Relaxed structures: Fm-3m Pd(110) on F-43m BAs(110)

3 cells of Pd(110) on 2 of BAs(110), with [1-1-2] along [001]; the film is strained by +0.1% and +0.1% in the plane and +0.1% along its normal. The learned potential PET-MAD placed the film on the substrate, for up to three pairs of terminations. DFT then relaxed up to 6 Å on each side of the interface, with the rest of the substrate held and the rest of the film rigid, and the same atoms of each slab alone.

The strained slab of Fm-3m Pd(110) alone (Pd27), relaxed in r2SCAN+rVV10:
27
Lattice="0 4.7805 0 -6.7606 0 0 0 0 24" pbc="T T F"
Pd -6.185 1.176 6.609
Pd -1.678 2.768 6.609
Pd -3.931 4.363 6.609
Pd -1.68 0.38 7.852
Pd -3.933 1.974 7.852
Pd -6.187 3.567 7.851
Pd -6.191 1.178 9.276
Pd -1.684 2.772 9.276
Pd -3.938 4.365 9.276
Pd -1.686 0.383 10.631
Pd -3.94 1.976 10.631
Pd -6.193 3.569 10.631
Pd -6.194 1.179 12.009
Pd -1.687 2.773 12.009
Pd -3.941 4.366 12.009
Pd -1.686 0.384 13.353
Pd -3.94 1.978 13.353
Pd -6.193 3.571 13.353
Pd -6.189 1.18 14.723
Pd -1.682 2.774 14.723
Pd -3.936 4.367 14.723
Pd -1.68 0.383 16.133
Pd -3.933 1.976 16.133
Pd -6.187 3.57 16.133
Pd -6.186 1.179 17.398
Pd -1.679 2.772 17.398
Pd -3.932 4.366 17.398
